Relaxed structures from a DFT study of Cr on Hf's site in HfZrO4 (P21)

They can include metastable forms and reference structures, such as a clean host or a free molecule. Learned potentials proposed many of the starting structures, and made any amorphous part.

A periodic cell (CrHf31O128Zr32, charge -3, atomic moments summing to 4.2 μB), relaxed in r2SCAN:
192
Lattice="10.1016 -10.1551 -0.0009 -10.1016 -10.1551 0.0009 -10.097 0 -10.5312" pbc="T T T"
Hf -13.961 -15.249 -10.36
Hf -8.927 -15.2 -10.357
Hf -3.87 -10.158 -10.354
Hf -13.981 -10.144 -10.369
Hf -8.924 -10.137 -10.361
Hf -13.969 -5.072 -10.366
Cr -18.885 -10.281 -10.3
Hf -8.915 -5.056 -10.34
O -7.911 -6.91 -9.852
O -7.881 -16.98 -9.828
O -2.833 -11.953 -9.837
O -12.949 -11.944 -9.83
O -7.897 -11.939 -9.836
O -12.945 -6.873 -9.837
O -2.839 -6.881 -9.827
O -7.882 -2.162 -9.798
O -5.242 -13.959 -9.34
O -10.296 -13.925 -9.325
O -15.332 -8.873 -9.339
O -10.296 -8.87 -9.334
O -5.256 -8.883 -9.335
O -10.323 -3.804 -9.315
O -5.23 -3.825 -9.323
O -0.369 -8.774 -9.178
O -5.221 -16.493 -9.119
O -10.256 -16.443 -9.14
O -15.348 -11.421 -9.148
O -10.283 -11.4 -9.139
O -5.237 -11.425 -9.131
O -0.16 -11.412 -9.136
O -5.226 -6.354 -9.127
O -10.289 -6.341 -9.136
O -7.931 -19.578 -8.616
O -12.985 -14.522 -8.604
O -7.935 -14.49 -8.604
O -2.902 -14.539 -8.598
O -7.944 -9.453 -8.604
O -2.946 -9.491 -8.576
O -12.99 -9.442 -8.614
O -7.996 -4.514 -8.535
Zr -8.935 -17.793 -8.11
Zr -13.978 -12.68 -8.068
Zr -8.919 -12.667 -8.065
Zr -3.854 -12.684 -8.071
Zr -13.975 -7.602 -8.068
Zr -8.909 -7.592 -8.07
Zr -3.851 -7.621 -8.067
Zr -8.913 -2.54 -8.077
Zr -1.15 -10.128 -7.755
Zr -11.27 -15.218 -7.727
Zr -6.239 -15.231 -7.735
Zr -16.357 -10.135 -7.746
Zr -11.288 -10.141 -7.738
Zr -6.225 -10.143 -7.73
Zr -11.279 -5.061 -7.734
Zr -6.23 -5.087 -7.722
O -7.214 -17.058 -7.185
O -12.258 -11.986 -7.194
O -7.204 -11.975 -7.187
O -2.149 -12.003 -7.193
O -12.254 -6.907 -7.197
O -7.183 -6.936 -7.192
O -2.156 -6.894 -7.184
O -7.207 -1.818 -7.178
O -4.873 -13.957 -6.671
O -9.911 -13.95 -6.658
O -14.969 -8.877 -6.672
O -9.922 -8.877 -6.694
O -4.871 -8.878 -6.662
O -9.922 -3.804 -6.655
O -4.86 -3.803 -6.665
O 0.213 -8.878 -6.627
O -9.906 -16.49 -6.463
O -4.851 -16.494 -6.461
O -14.944 -11.421 -6.468
O -9.903 -11.413 -6.482
O -4.844 -11.416 -6.471
O 0.198 -11.409 -6.467
O -9.899 -6.34 -6.469
O -4.847 -6.345 -6.459
O -7.253 -14.483 -5.957
O -2.203 -14.489 -5.965
O -12.308 -9.408 -5.976
O -7.247 -9.412 -5.968
O -2.2 -9.397 -5.969
O 2.856 -9.412 -5.955
O -7.242 -4.332 -5.951
O -2.197 -4.326 -5.956
Hf -6.229 -17.764 -5.447
Hf -11.271 -12.678 -5.436
Hf -6.222 -12.678 -5.432
Hf -1.17 -12.682 -5.446
Hf -11.273 -7.608 -5.444
Hf -6.224 -7.615 -5.425
Hf -1.167 -7.608 -5.437
Hf -6.22 -2.528 -5.441
Hf -8.928 -15.219 -5.084
Hf -3.877 -15.224 -5.094
Hf -13.982 -10.145 -5.095
Hf -8.928 -10.145 -5.107
Hf -3.879 -10.143 -5.094
Hf 1.17 -10.139 -5.095
Hf -8.93 -5.065 -5.093
Hf -3.875 -5.069 -5.091
O -2.845 -17.025 -4.572
O -7.903 -11.944 -4.567
O -2.84 -11.937 -4.567
O 2.209 -11.942 -4.562
O -7.899 -6.859 -4.581
O -2.845 -6.866 -4.564
O 2.205 -6.86 -4.564
O -2.849 -1.794 -4.567
O -5.249 -13.954 -4.069
O -0.199 -13.945 -4.063
O -10.289 -8.873 -4.117
O -5.246 -8.872 -4.058
O -0.203 -8.868 -4.051
O 4.85 -8.876 -4.073
O -5.241 -3.793 -4.065
O -0.198 -3.783 -4.05
O -5.222 -16.5 -3.864
O -0.189 -16.488 -3.866
O -10.299 -11.403 -3.897
O -5.232 -11.416 -3.875
O -0.178 -11.41 -3.864
O 4.872 -11.416 -3.865
O -5.231 -6.333 -3.862
O -0.187 -6.327 -3.859
O -2.894 -19.593 -3.35
O -7.96 -9.449 -3.354
O -7.952 -14.524 -3.326
O -2.89 -14.512 -3.35
O 2.154 -14.516 -3.34
O -2.891 -9.438 -3.344
O 2.149 -9.439 -3.34
O -2.89 -4.365 -3.337
Zr -3.854 -17.763 -2.792
Zr -3.875 -12.671 -2.807
Zr 1.186 -12.676 -2.803
Zr -8.93 -12.637 -2.781
Zr -8.931 -7.605 -2.795
Zr -3.869 -7.597 -2.795
Zr 1.179 -7.593 -2.8
Zr -3.855 -2.52 -2.791
Zr -6.24 -15.233 -2.477
Zr -1.183 -15.213 -2.458
Zr -11.262 -10.131 -2.465
Zr -1.183 -10.132 -2.466
Zr 3.866 -10.139 -2.475
Zr -6.231 -5.059 -2.461
Zr -6.262 -10.139 -2.425
Zr -1.175 -5.04 -2.441
O -2.186 -17.01 -1.912
O -7.178 -12.019 -1.922
O -2.153 -11.977 -1.928
O 2.895 -11.979 -1.924
O -7.216 -6.881 -1.932
O -2.153 -6.893 -1.921
O 2.909 -6.939 -1.943
O -2.151 -1.826 -1.912
O -10.061 -8.759 -1.521
O -4.852 -13.973 -1.414
O 0.177 -13.93 -1.399
O -4.839 -8.878 -1.403
O 0.185 -8.866 -1.397
O 5.227 -8.882 -1.407
O -4.86 -3.798 -1.4
O 0.208 -3.784 -1.37
O -4.852 -16.504 -1.198
O 0.207 -16.453 -1.195
O -9.874 -11.373 -1.248
O -4.828 -11.414 -1.214
O 0.201 -11.4 -1.204
O 5.247 -11.417 -1.2
O -4.861 -6.339 -1.197
O 0.205 -6.322 -1.195
O -2.201 -14.468 -0.691
O 2.849 -14.467 -0.703
O -7.233 -9.383 -0.741
O -2.195 -9.406 -0.698
O 2.853 -9.419 -0.7
O 7.874 -9.407 -0.693
O 2.896 -4.433 -0.689
O -2.191 -4.32 -0.692
Hf -1.14 -17.792 -0.167
Hf -6.207 -12.738 -0.184
Hf -1.174 -12.672 -0.173
Hf 3.881 -12.687 -0.17
Hf -6.264 -7.646 -0.188
Hf -1.168 -7.599 -0.172
Hf 3.88 -7.612 -0.176
Hf -1.104 -2.464 -0.167

A periodic cell (CrHf31O128Zr32, charge -1, atomic moments summing to 2.7 μB), relaxed in r2SCAN:
192
Lattice="10.1016 -10.1551 -0.0009 -10.1016 -10.1551 0.0009 -10.097 0 -10.5312" pbc="T T T"
Hf -13.96 -15.248 -10.367
Hf -8.931 -15.215 -10.36
Hf -13.981 -10.151 -10.363
Hf -3.873 -10.152 -10.363
Hf -8.925 -10.144 -10.366
Hf -13.977 -5.081 -10.372
Hf -8.925 -5.065 -10.359
Cr -18.929 -10.348 -10.18
O -7.895 -17.001 -9.829
O -12.941 -11.943 -9.827
O -7.894 -11.944 -9.834
O -2.821 -11.935 -9.826
O -12.949 -6.874 -9.836
O -7.903 -6.876 -9.842
O -2.842 -6.882 -9.837
O -7.871 -1.859 -9.824
O -0.187 -8.882 -9.353
O -5.241 -13.96 -9.342
O -10.297 -13.946 -9.331
O -15.348 -8.886 -9.331
O -10.296 -8.873 -9.347
O -5.246 -8.882 -9.338
O -10.295 -3.791 -9.328
O -5.23 -3.814 -9.335
O -10.278 -16.49 -9.13
O -5.231 -16.503 -9.126
O -15.32 -11.427 -9.123
O -10.276 -11.412 -9.133
O -5.226 -11.427 -9.126
O -0.12 -11.413 -9.124
O -10.283 -6.335 -9.134
O -5.231 -6.346 -9.128
O -7.948 -19.653 -8.611
O -12.987 -14.529 -8.608
O -7.94 -14.506 -8.607
O -2.898 -14.529 -8.612
O -12.993 -9.441 -8.617
O -7.94 -9.444 -8.616
O -2.894 -9.445 -8.607
O -7.944 -4.387 -8.602
Zr -8.929 -17.797 -8.11
Zr -13.96 -12.69 -8.061
Zr -8.915 -12.676 -8.065
Zr -3.855 -12.686 -8.069
Zr -13.976 -7.603 -8.069
Zr -8.914 -7.6 -8.072
Zr -3.858 -7.606 -8.075
Zr -8.902 -2.539 -8.047
Zr -1.16 -10.131 -7.767
Zr -11.274 -15.225 -7.732
Zr -6.238 -15.232 -7.741
Zr -16.332 -10.151 -7.739
Zr -11.288 -10.142 -7.743
Zr -6.228 -10.142 -7.737
Zr -11.286 -5.059 -7.74
Zr -6.226 -5.07 -7.732
O -7.213 -17.081 -7.203
O -12.255 -11.986 -7.189
O -7.209 -11.976 -7.187
O -2.138 -11.987 -7.205
O -12.261 -6.9 -7.201
O -7.201 -6.909 -7.2
O -2.158 -6.902 -7.188
O -7.192 -1.839 -7.183
O -9.917 -13.954 -6.666
O -4.874 -13.958 -6.678
O -14.972 -8.881 -6.672
O -9.924 -8.879 -6.703
O -4.869 -8.878 -6.675
O 0.18 -8.88 -6.677
O -9.92 -3.805 -6.666
O -4.864 -3.804 -6.667
O -9.906 -16.496 -6.466
O -4.859 -16.494 -6.465
O -14.948 -11.42 -6.459
O -9.907 -11.416 -6.471
O -4.85 -11.417 -6.467
O 0.203 -11.416 -6.464
O -9.906 -6.338 -6.473
O -4.854 -6.34 -6.464
O -7.252 -14.492 -5.965
O -2.205 -14.482 -5.974
O -12.309 -9.408 -5.982
O -7.251 -9.405 -5.977
O -2.202 -9.411 -5.975
O 2.848 -9.414 -5.972
O -7.251 -4.331 -5.966
O -2.197 -4.332 -5.963
Hf -6.23 -17.766 -5.447
Hf -11.269 -12.685 -5.431
Hf -6.224 -12.685 -5.433
Hf -1.174 -12.682 -5.442
Hf -11.278 -7.607 -5.448
Hf -6.224 -7.612 -5.434
Hf -1.177 -7.612 -5.442
Hf -6.215 -2.535 -5.431
Hf -8.931 -15.223 -5.093
Hf -3.879 -15.224 -5.099
Hf -13.977 -10.143 -5.093
Hf -8.926 -10.149 -5.113
Hf -3.885 -10.142 -5.095
Hf 1.172 -10.145 -5.102
Hf -8.928 -5.073 -5.096
Hf -3.873 -5.076 -5.094
O -2.853 -17.023 -4.577
O -7.9 -11.95 -4.564
O -2.848 -11.941 -4.572
O 2.208 -11.943 -4.567
O -7.898 -6.862 -4.585
O -2.853 -6.876 -4.564
O 2.2 -6.869 -4.569
O -2.843 -1.792 -4.562
O -5.249 -13.952 -4.072
O -0.193 -13.947 -4.071
O -10.289 -8.88 -4.135
O -5.254 -8.874 -4.064
O -0.196 -8.873 -4.072
O 4.847 -8.878 -4.076
O -5.241 -3.802 -4.065
O -0.197 -3.791 -4.056
O -5.232 -16.494 -3.863
O -0.192 -16.489 -3.869
O -10.28 -11.411 -3.865
O -5.238 -11.41 -3.858
O -0.18 -11.412 -3.865
O 4.878 -11.419 -3.859
O -5.232 -6.337 -3.86
O -0.187 -6.333 -3.861
O -2.891 -19.585 -3.354
O -2.892 -14.509 -3.355
O -7.961 -9.448 -3.356
O -7.953 -14.521 -3.335
O 2.157 -14.521 -3.344
O -2.897 -9.44 -3.344
O 2.154 -9.443 -3.346
O -2.893 -4.366 -3.343
Zr -3.862 -17.756 -2.797
Zr -3.876 -12.672 -2.806
Zr 1.185 -12.678 -2.803
Zr -8.922 -12.65 -2.777
Zr -8.94 -7.606 -2.804
Zr -3.885 -7.609 -2.791
Zr 1.179 -7.597 -2.805
Zr -3.853 -2.526 -2.791
Zr -6.242 -15.22 -2.473
Zr -1.189 -15.214 -2.464
Zr -11.269 -10.13 -2.47
Zr -1.188 -10.137 -2.473
Zr 3.867 -10.142 -2.476
Zr -6.239 -5.076 -2.46
Zr -1.184 -5.048 -2.455
Zr -6.294 -10.152 -2.425
O -2.19 -17.011 -1.918
O -7.179 -12.027 -1.932
O -2.159 -11.974 -1.927
O 2.895 -11.981 -1.924
O -7.217 -6.915 -1.93
O -2.166 -6.896 -1.925
O 2.889 -6.911 -1.93
O -2.135 -1.838 -1.917
O -10.075 -8.759 -1.555
O -4.862 -13.967 -1.413
O 0.177 -13.936 -1.405
O -4.899 -8.897 -1.403
O 0.174 -8.869 -1.412
O 5.22 -8.88 -1.414
O -4.869 -3.809 -1.409
O 0.189 -3.775 -1.392
O -4.868 -16.498 -1.198
O 0.196 -16.457 -1.195
O -4.847 -11.426 -1.194
O 0.195 -11.403 -1.205
O 5.251 -11.422 -1.199
O -9.863 -11.345 -1.168
O -4.874 -6.358 -1.192
O 0.193 -6.325 -1.202
O -2.204 -14.467 -0.7
O 2.842 -14.48 -0.705
O -7.32 -9.451 -0.677
O -2.213 -9.401 -0.708
O 2.845 -9.411 -0.708
O 7.865 -9.406 -0.711
O 2.859 -4.355 -0.694
O -2.198 -4.323 -0.696
Hf -1.144 -17.798 -0.184
Hf -6.201 -12.708 -0.175
Hf -1.173 -12.678 -0.175
Hf 3.878 -12.692 -0.172
Hf -6.283 -7.665 -0.175
Hf -1.178 -7.603 -0.177
Hf 3.875 -7.612 -0.175
Hf -1.128 -2.482 -0.172

A periodic cell (CrHf31O128Zr32, charge +1, atomic moments summing to 0.9 μB), relaxed in r2SCAN:
192
Lattice="10.1016 -10.1551 -0.0009 -10.1016 -10.1551 0.0009 -10.097 0 -10.5312" pbc="T T T"
Hf -13.964 -15.256 -10.368
Hf -8.931 -15.235 -10.361
Hf -14.005 -10.161 -10.357
Hf -8.937 -10.151 -10.361
Hf -3.882 -10.147 -10.365
Hf -8.937 -5.064 -10.356
Hf -13.943 -5.042 -10.367
Cr -18.9 -10.285 -10.119
O -7.89 -17.05 -9.819
O -7.906 -11.957 -9.83
O -12.954 -11.927 -9.827
O -2.819 -11.921 -9.804
O -12.967 -6.87 -9.83
O -7.912 -6.863 -9.837
O -2.848 -6.876 -9.835
O -7.919 -1.762 -9.821
O -10.137 -19.142 -9.488
O -10.325 -8.885 -9.357
O -10.306 -13.983 -9.328
O -5.241 -13.956 -9.332
O -15.452 -8.9 -9.346
O -5.246 -8.882 -9.339
O -10.296 -3.792 -9.315
O -5.234 -3.815 -9.339
O -10.293 -16.564 -9.123
O -5.236 -16.491 -9.145
O -15.344 -11.439 -9.127
O -10.288 -11.432 -9.121
O -5.234 -11.423 -9.125
O -0.126 -11.431 -9.083
O -10.296 -6.339 -9.135
O -5.239 -6.346 -9.127
O -8.016 -19.775 -8.583
O -12.991 -14.53 -8.608
O -7.952 -14.531 -8.604
O -2.897 -14.52 -8.606
O -13.046 -9.442 -8.614
O -7.949 -9.442 -8.618
O -2.851 -9.411 -8.626
O -7.931 -4.348 -8.618
Zr -8.924 -17.788 -8.079
Zr -13.959 -12.706 -8.063
Zr -8.925 -12.691 -8.061
Zr -3.874 -12.682 -8.064
Zr -13.967 -7.6 -8.056
Zr -8.929 -7.607 -8.072
Zr -3.866 -7.598 -8.078
Zr -8.918 -2.555 -8.006
Zr -11.282 -15.237 -7.73
Zr -6.249 -15.222 -7.731
Zr -16.3 -10.182 -7.69
Zr -1.193 -10.176 -7.745
Zr -11.308 -10.149 -7.746
Zr -6.241 -10.144 -7.74
Zr -11.29 -5.064 -7.734
Zr -6.231 -5.071 -7.732
O -7.211 -17.095 -7.216
O -12.267 -11.993 -7.184
O -7.223 -11.984 -7.183
O -2.154 -11.983 -7.182
O -12.277 -6.901 -7.199
O -7.215 -6.904 -7.198
O -2.171 -6.897 -7.174
O -7.193 -1.851 -7.177
O -9.925 -13.966 -6.661
O -4.879 -13.965 -6.676
O -14.973 -8.883 -6.665
O -9.939 -8.891 -6.722
O -4.87 -8.886 -6.689
O 0.151 -8.893 -6.717
O -9.927 -3.814 -6.654
O -4.87 -3.807 -6.664
O -9.898 -16.512 -6.473
O -4.872 -16.498 -6.472
O -14.959 -11.418 -6.46
O -9.919 -11.421 -6.455
O -4.861 -11.426 -6.467
O -9.916 -6.345 -6.47
O -4.863 -6.341 -6.461
O 0.194 -11.434 -6.438
O -7.26 -14.498 -5.969
O -2.21 -14.488 -5.969
O -12.32 -9.409 -5.989
O -7.259 -9.403 -5.968
O -2.202 -9.418 -5.967
O 2.823 -9.408 -5.997
O -7.264 -4.332 -5.966
O -2.203 -4.342 -5.962
Hf -6.237 -17.768 -5.438
Hf -11.278 -12.697 -5.43
Hf -6.232 -12.705 -5.446
Hf -1.182 -12.697 -5.417
Hf -11.28 -7.618 -5.444
Hf -6.231 -7.612 -5.446
Hf -1.184 -7.613 -5.443
Hf -6.221 -2.551 -5.417
Hf -8.943 -15.229 -5.09
Hf -3.884 -15.234 -5.097
Hf -8.932 -10.156 -5.119
Hf -3.874 -10.151 -5.122
Hf 1.167 -10.16 -5.09
Hf -13.976 -10.143 -5.081
Hf -8.937 -5.08 -5.092
Hf -3.877 -5.085 -5.087
O -2.86 -17.029 -4.575
O -2.852 -11.947 -4.563
O 2.207 -11.944 -4.557
O -7.894 -6.857 -4.575
O -2.868 -6.897 -4.556
O 2.194 -6.869 -4.571
O -7.871 -11.927 -4.54
O -2.835 -1.779 -4.549
O -10.268 -8.885 -4.161
O -5.251 -13.958 -4.069
O -0.194 -13.951 -4.057
O -5.251 -8.895 -4.094
O -0.205 -8.881 -4.086
O 4.835 -8.884 -4.077
O -5.246 -3.814 -4.058
O -0.2 -3.791 -4.053
O -5.242 -16.497 -3.863
O -0.204 -16.491 -3.866
O -5.224 -11.428 -3.872
O 4.88 -11.428 -3.853
O -0.197 -6.334 -3.868
O -10.26 -11.417 -3.839
O -0.188 -11.415 -3.849
O -5.235 -6.36 -3.846
O -2.89 -19.572 -3.358
O -2.896 -14.513 -3.352
O -7.957 -14.507 -3.343
O 2.152 -14.528 -3.336
O -2.932 -9.457 -3.334
O -7.947 -9.443 -3.305
O 2.146 -9.442 -3.35
O -2.891 -4.365 -3.344
Zr -3.875 -17.754 -2.796
Zr -8.917 -12.66 -2.771
Zr -3.85 -12.699 -2.797
Zr 1.175 -12.679 -2.79
Zr -8.939 -7.587 -2.813
Zr -3.878 -7.629 -2.792
Zr 1.168 -7.599 -2.805
Zr -3.849 -2.53 -2.783
Zr -6.246 -10.219 -2.569
Zr -6.254 -15.222 -2.475
Zr -1.186 -15.209 -2.453
Zr -11.282 -10.133 -2.48
Zr -1.202 -10.14 -2.471
Zr 3.858 -10.147 -2.474
Zr -6.242 -5.07 -2.472
Zr -1.183 -5.041 -2.458
O -2.207 -16.994 -1.903
O -7.189 -12 -1.916
O -2.163 -11.975 -1.916
O 2.889 -11.99 -1.916
O -7.215 -6.936 -1.883
O -2.179 -6.885 -1.93
O 2.87 -6.9 -1.927
O -2.124 -1.839 -1.906
O -10.131 -8.719 -1.622
O -4.887 -13.954 -1.405
O 0.181 -13.937 -1.389
O -5.092 -8.894 -1.395
O 0.143 -8.867 -1.416
O 5.205 -8.879 -1.417
O -4.876 -3.804 -1.405
O 0.185 -3.748 -1.385
O -4.887 -16.493 -1.199
O 0.189 -16.457 -1.194
O -4.867 -11.419 -1.203
O 0.178 -11.401 -1.197
O 5.25 -11.422 -1.195
O -4.834 -6.332 -1.195
O 0.18 -6.314 -1.205
O -9.867 -11.278 -1.075
O -2.22 -14.453 -0.704
O 2.853 -14.514 -0.69
O -2.288 -9.368 -0.73
O 2.825 -9.409 -0.711
O 7.851 -9.4 -0.717
O -2.188 -4.31 -0.695
O 2.833 -4.319 -0.699
O -7.71 -9.594 -0.598
Hf -1.165 -17.81 -0.22
Hf -6.207 -12.718 -0.177
Hf -1.178 -12.685 -0.163
Hf 3.871 -12.694 -0.166
Hf -1.195 -7.598 -0.185
Hf 3.859 -7.613 -0.175
Hf -1.127 -2.467 -0.152
Hf -6.179 -7.498 -0.135

A periodic cell (CrHf15O64Zr16, charge -2, atomic moments summing to 3.5 μB), relaxed in r2SCAN:
96
Lattice="-0.0046 0 10.5321 10.0993 0 5.2652 -0.0023 10.1551 5.266" pbc="T T T"
O 2.225 0.824 1.933
Zr 1.192 2.528 2.408
Zr 3.842 0.043 2.752
O 2.894 3.29 3.351
O 5.236 1.293 3.841
O 0.199 6.345 3.846
O 0.233 1.291 3.897
O 0.192 3.827 4.06
O 2.877 0.75 4.581
O 7.893 0.76 4.558
O 2.866 5.828 4.556
Hf 3.88 2.559 5.075
Hf 1.177 0.033 5.419
Hf 6.219 0.013 5.422
Hf 1.188 5.083 5.419
O 2.209 8.351 5.939
O 2.213 3.289 5.964
O 7.273 3.291 5.95
O 4.863 6.37 6.439
O 4.855 1.302 6.454
O 9.767 1.381 6.603
O 4.885 3.833 6.658
O 2.152 0.714 7.181
O 7.168 0.678 7.189
O 2.166 5.808 7.169
O 7.212 5.798 7.18
Zr 6.253 2.558 7.713
Zr 1.169 7.687 7.659
Zr 6.23 7.653 7.716
Zr 1.185 2.551 7.754
Zr 8.963 0.045 8.008
Zr 3.868 5.108 8.046
Zr 3.874 0.047 8.081
Zr 8.93 5.101 8.053
O 2.907 3.278 8.586
O 7.956 3.26 8.595
O 7.916 8.345 8.595
O 2.887 8.358 8.587
O 0.183 1.294 9.131
O 5.309 1.299 9.114
O 0.185 6.382 9.101
O 5.235 6.369 9.104
O 0.219 3.838 9.325
O 5.253 3.834 9.325
O 0.204 8.922 9.29
O 5.246 8.905 9.311
O 2.969 0.795 9.786
O 7.935 0.755 9.819
O 2.858 5.849 9.809
O 7.903 5.828 9.816
Hf 3.874 2.535 10.349
Hf 3.874 7.651 10.337
Hf 8.945 7.653 10.347
Hf 8.951 2.552 10.352
Hf 6.25 0.027 10.677
Hf 1.177 5.125 10.691
Hf 6.231 5.093 10.689
O 7.276 3.301 11.219
O 2.236 3.356 11.219
O 7.225 8.35 11.196
O 2.189 8.371 11.206
O 4.911 1.304 11.708
O 9.911 1.299 11.74
O 9.912 6.343 11.698
O 4.857 6.367 11.701
O 4.902 3.831 11.948
O 9.938 3.821 11.937
O 4.857 8.906 11.907
O 9.833 8.851 11.923
O 7.23 0.716 12.44
O 2.163 5.825 12.441
O 7.216 5.801 12.444
Zr 6.257 2.557 12.996
Zr 1.167 7.667 12.986
Zr 6.232 7.652 12.973
Zr 8.946 0.023 13.346
Zr 3.862 5.099 13.312
Zr 8.927 5.1 13.318
O 2.911 8.328 13.844
O 7.961 3.266 13.862
O 7.924 8.328 13.866
O 5.241 6.362 14.37
O 0.154 8.85 14.505
O 5.259 3.829 14.595
O 5.254 8.911 14.579
O 7.913 5.829 15.09
Hf 8.972 2.528 15.644
Hf 3.872 7.646 15.607
Hf 8.931 7.656 15.589
Cr 1.3 10.038 15.729
Hf 6.237 5.093 15.954
O 7.248 8.362 16.478
O 9.902 6.4 16.982
O 9.901 8.926 17.147
O 9.945 3.877 17.171
O 4.868 8.913 17.174

A periodic cell (CrHf31O128Zr32, charge -1, atomic moments summing to 2.7 μB), relaxed in r2SCAN:
192
Lattice="10.1016 -10.1551 -0.0009 -10.1016 -10.1551 0.0009 -10.097 0 -10.5312" pbc="T T T"
Hf -13.96 -15.247 -10.366
Hf -8.931 -15.213 -10.361
Hf -3.873 -10.151 -10.362
Hf -13.981 -10.149 -10.365
Hf -8.925 -10.142 -10.366
Hf -13.976 -5.079 -10.373
Hf -8.924 -5.062 -10.359
Cr -18.91 -10.361 -10.211
O -7.898 -17.006 -9.832
O -12.941 -11.942 -9.829
O -7.895 -11.943 -9.836
O -2.823 -11.938 -9.831
O -12.949 -6.873 -9.836
O -7.902 -6.874 -9.841
O -2.842 -6.881 -9.835
O -7.871 -1.857 -9.829
O -5.24 -13.96 -9.344
O -10.296 -13.94 -9.332
O -15.348 -8.885 -9.331
O -10.296 -8.87 -9.345
O -5.25 -8.88 -9.339
O -0.235 -8.857 -9.307
O -10.296 -3.787 -9.328
O -5.229 -3.812 -9.336
O -10.273 -16.477 -9.133
O -5.232 -16.503 -9.128
O -15.322 -11.425 -9.128
O -10.277 -11.408 -9.134
O -5.228 -11.426 -9.129
O -0.12 -11.404 -9.137
O -10.282 -6.333 -9.134
O -5.23 -6.345 -9.128
O -7.956 -19.65 -8.625
O -12.987 -14.525 -8.609
O -7.939 -14.505 -8.609
O -2.898 -14.53 -8.612
O -2.909 -9.456 -8.6
O -12.993 -9.44 -8.618
O -7.941 -9.442 -8.615
O -7.944 -4.382 -8.603
Zr -8.935 -17.796 -8.111
Zr -13.961 -12.686 -8.063
Zr -8.915 -12.673 -8.066
Zr -3.854 -12.683 -8.07
Zr -13.976 -7.602 -8.069
Zr -8.915 -7.598 -8.071
Zr -3.858 -7.607 -8.073
Zr -8.908 -2.531 -8.05
Zr -1.158 -10.122 -7.767
Zr -11.275 -15.222 -7.732
Zr -6.239 -15.232 -7.742
Zr -16.339 -10.148 -7.743
Zr -11.288 -10.139 -7.742
Zr -6.228 -10.14 -7.738
Zr -11.287 -5.057 -7.74
Zr -6.227 -5.068 -7.734
O -7.213 -17.081 -7.204
O -12.255 -11.983 -7.19
O -7.208 -11.976 -7.188
O -2.136 -11.99 -7.209
O -12.261 -6.9 -7.2
O -7.202 -6.906 -7.198
O -2.157 -6.901 -7.189
O -7.194 -1.839 -7.188
O -9.917 -13.952 -6.667
O -4.873 -13.957 -6.679
O -14.973 -8.88 -6.675
O -9.924 -8.876 -6.697
O -4.871 -8.876 -6.673
O 0.19 -8.879 -6.661
O -9.919 -3.802 -6.668
O -4.864 -3.802 -6.669
O -9.907 -16.493 -6.467
O -4.858 -16.494 -6.467
O -14.949 -11.418 -6.463
O -9.907 -11.414 -6.472
O -4.85 -11.415 -6.469
O 0.203 -11.413 -6.47
O -9.906 -6.335 -6.473
O -4.855 -6.338 -6.463
O -7.253 -14.491 -5.966
O -2.204 -14.482 -5.974
O -12.309 -9.406 -5.981
O -7.252 -9.404 -5.977
O -2.201 -9.406 -5.976
O 2.85 -9.416 -5.976
O -7.25 -4.331 -5.966
O -2.198 -4.329 -5.963
Hf -6.231 -17.765 -5.449
Hf -11.269 -12.683 -5.432
Hf -6.222 -12.684 -5.436
Hf -1.174 -12.681 -5.445
Hf -11.278 -7.605 -5.447
Hf -6.225 -7.61 -5.433
Hf -1.175 -7.609 -5.441
Hf -6.215 -2.533 -5.434
Hf -8.93 -15.223 -5.094
Hf -3.88 -15.223 -5.101
Hf -13.977 -10.143 -5.094
Hf -8.927 -10.146 -5.111
Hf -3.884 -10.14 -5.098
Hf 1.171 -10.142 -5.101
Hf -8.928 -5.071 -5.096
Hf -3.873 -5.074 -5.095
O -2.853 -17.022 -4.577
O -7.899 -11.947 -4.567
O -2.847 -11.94 -4.575
O 2.208 -11.943 -4.569
O -7.899 -6.861 -4.583
O -2.853 -6.873 -4.564
O 2.199 -6.87 -4.571
O -2.845 -1.792 -4.565
O -5.248 -13.952 -4.073
O -0.193 -13.945 -4.072
O -10.291 -8.876 -4.123
O -5.253 -8.873 -4.065
O -0.199 -8.871 -4.066
O 4.848 -8.878 -4.077
O -5.241 -3.8 -4.066
O -0.196 -3.79 -4.059
O -5.231 -16.494 -3.865
O -0.192 -16.487 -3.87
O -10.281 -11.408 -3.867
O -5.236 -11.41 -3.863
O -0.179 -11.41 -3.868
O 4.878 -11.418 -3.86
O -5.231 -6.336 -3.86
O -0.186 -6.331 -3.862
O -2.89 -19.587 -3.353
O -2.892 -14.51 -3.356
O -7.96 -9.447 -3.355
O -7.952 -14.522 -3.337
O 2.157 -14.52 -3.344
O -2.897 -9.44 -3.345
O 2.155 -9.44 -3.348
O -2.891 -4.364 -3.344
Zr -3.861 -17.756 -2.798
Zr -8.92 -12.65 -2.782
Zr -3.873 -12.672 -2.809
Zr 1.185 -12.676 -2.805
Zr -8.941 -7.605 -2.8
Zr -3.883 -7.608 -2.792
Zr 1.179 -7.595 -2.805
Zr -3.852 -2.524 -2.792
Zr -6.24 -15.219 -2.474
Zr -1.188 -15.212 -2.465
Zr -11.265 -10.125 -2.465
Zr -1.187 -10.135 -2.473
Zr 3.867 -10.141 -2.477
Zr -6.238 -5.075 -2.461
Zr -1.184 -5.048 -2.456
Zr -6.288 -10.152 -2.432
O -2.186 -17.015 -1.919
O -7.175 -12.029 -1.936
O -2.157 -11.974 -1.93
O 2.894 -11.98 -1.926
O -7.216 -6.919 -1.93
O -2.166 -6.895 -1.925
O 2.89 -6.909 -1.931
O -2.132 -1.833 -1.92
O -10.054 -8.77 -1.528
O -4.861 -13.965 -1.415
O 0.178 -13.935 -1.406
O -4.897 -8.895 -1.404
O 0.176 -8.867 -1.41
O 5.221 -8.879 -1.414
O -4.869 -3.808 -1.411
O 0.19 -3.777 -1.395
O -4.866 -16.497 -1.198
O 0.196 -16.457 -1.199
O -9.852 -11.352 -1.178
O -4.842 -11.425 -1.199
O 0.196 -11.402 -1.206
O 5.251 -11.421 -1.201
O -4.873 -6.357 -1.193
O 0.194 -6.325 -1.202
O -2.203 -14.468 -0.7
O 2.844 -14.481 -0.706
O -7.307 -9.465 -0.68
O -2.211 -9.401 -0.708
O 2.844 -9.409 -0.709
O 7.869 -9.405 -0.707
O 2.861 -4.354 -0.695
O -2.198 -4.321 -0.697
Hf -1.144 -17.794 -0.179
Hf -6.196 -12.707 -0.18
Hf -1.173 -12.677 -0.176
Hf 3.879 -12.692 -0.173
Hf -6.279 -7.663 -0.175
Hf -1.178 -7.601 -0.177
Hf 3.876 -7.61 -0.176
Hf -1.128 -2.482 -0.174
